Relaxed structures: CdS0.0625Se0.3125Te0.625/MgTe on MgTe(001)

Each layer is strained to the substrate's lattice, and an alloy is one quasirandom cell.

Bulk CdS0.0625Se0.3125Te0.625, strained in its (001) plane (CdS0.0625Se0.3125Te0.625), relaxed in r2SCAN+rVV10:
{"group": "Pm", "cell": {"a": 9.125, "b": 9.125, "c": 12.411, "beta": 90.0}, "sites": [["Cd", "1a", 0.2376, 0, 0.8075], ["Cd", "1a", 0.249, 0, 0.3141], ["Cd", "1a", 0.7507, 0, 0.3184], ["Cd", "1a", 0.7617, 0, 0.8204], ["Cd", "1b", 0.2389, 0.5, 0.3043], ["Cd", "1b", 0.2424, 0.5, 0.7951], ["Cd", "1b", 0.7579, 0.5, 0.8082], ["Cd", "1b", 0.7614, 0.5, 0.3077], ["Cd", "2c", 0.5005, 0.2623, 0.5708], ["Cd", "2c", 0.5119, 0.2511, 0.0488], ["Cd", "2c", 0.9888, 0.2611, 0.059], ["Cd", "2c", 0.9988, 0.2578, 0.5833], ["S", "1b", 0.9957, 0.5, 0.6928], ["Se", "1a", 0.9947, 0, 0.6907], ["Se", "1b", 0.5043, 0.5, 0.6948], ["Se", "1b", 0.997, 0.5, 0.1823], ["Se", "2c", 0.7554, 0.255, 0.9294], ["Te", "1a", 0.5032, 0, 0.1823], ["Te", "1a", 0.5042, 0, 0.6926], ["Te", "1a", 0.9966, 0, 0.1822], ["Te", "1b", 0.5032, 0.5, 0.1828], ["Te", "2c", 0.2446, 0.2549, 0.4439], ["Te", "2c", 0.2455, 0.2553, 0.9321], ["Te", "2c", 0.7551, 0.2551, 0.4445]]}

A superlattice of the two layers (24 Cd, 24 Mg, 1 S, 6 Se and 41 Te atoms), relaxed in r2SCAN:
96
Lattice="9.1245 0 0 0 9.1245 0 0 0 37.9699" pbc="T T T"
Cd 4.566 4.567 0.641
Cd 9.12 4.566 0.641
Cd 0.08 0 0.711
Cd 4.483 0 0.711
Se 2.281 0.012 2.228
Te 6.843 0.01 2.273
Te 2.281 4.553 2.279
Te 6.843 4.554 2.306
Cd 2.281 2.168 3.81
Cd 2.281 6.957 3.77
Cd 6.843 6.859 3.925
Cd 6.843 2.266 3.959
Te 0.051 2.231 5.54
Te 4.511 2.231 5.54
Te 0.053 6.895 5.485
Te 4.509 6.895 5.485
Cd 0.116 4.586 7.076
Cd 4.446 4.586 7.076
Cd 0.073 9.098 7.234
Cd 4.489 9.098 7.234
Se 2.281 4.604 8.619
Te 6.843 4.603 8.584
S 2.281 9.08 8.588
Se 6.843 9.071 8.559
Cd 2.281 2.209 9.854
Cd 6.843 2.166 10.006
Cd 2.281 6.917 10.015
Cd 6.843 6.949 10.17
Se 0.049 6.901 11.514
Se 4.513 6.901 11.514
Te 0.05 2.234 11.553
Te 4.512 2.234 11.553
Cd 0.019 4.676 12.978
Cd 4.543 4.676 12.978
Cd 0.111 9.019 13.134
Cd 4.451 9.019 13.134
Te 2.281 4.601 14.647
Te 6.843 4.602 14.606
Te 6.843 9.079 14.64
Se 2.281 9.082 14.689
Cd 2.281 2.198 16.155
Cd 6.843 2.284 16.222
Cd 2.281 6.922 16.248
Cd 6.843 6.832 16.321
Te 0.019 2.269 17.859
Te 4.543 2.269 17.859
Te 0.02 6.852 17.935
Te 4.542 6.852 17.935
Mg -0.001 0.019 19.493
Mg 4.563 0.019 19.493
Mg 0.018 4.541 19.469
Mg 4.545 4.541 19.469
Te 6.843 4.552 21.044
Te 2.281 0.01 21.084
Te 6.843 0.01 21.08
Te 2.281 4.551 21.081
Mg 6.843 6.834 22.647
Mg 2.281 2.281 22.68
Mg 6.843 2.29 22.667
Mg 2.281 6.842 22.659
Te 4.566 6.841 24.248
Te 9.121 6.841 24.248
Te 4.566 2.283 24.264
Te 9.121 2.283 24.264
Mg 0 4.567 25.849
Mg 4.563 4.567 25.849
Mg 4.564 9.12 25.846
Mg 9.123 9.12 25.846
Te 2.281 4.565 27.44
Te 6.843 4.565 27.441
Te 2.281 9.122 27.44
Te 6.843 9.122 27.441
Mg 2.281 2.283 29.03
Mg 6.843 2.282 29.028
Mg 2.281 6.843 29.036
Mg 6.844 6.843 29.034
Te 4.564 2.286 30.622
Te 9.123 2.286 30.622
Te 4.564 6.84 30.629
Te 9.123 6.84 30.629
Mg 0 0.003 32.211
Mg 4.563 0.003 32.211
Mg 4.571 4.561 32.225
Mg 9.116 4.561 32.225
Te 2.281 0.005 33.8
Te 6.843 0.005 33.802
Te 2.281 4.559 33.805
Te 6.843 4.559 33.839
Mg 2.281 2.282 35.399
Mg 6.843 2.265 35.423
Mg 2.281 6.844 35.383
Mg 6.843 6.861 35.407
Te 0.011 2.262 36.986
Te 4.551 2.262 36.986
Te 0.012 6.865 36.981
Te 4.551 6.865 36.981
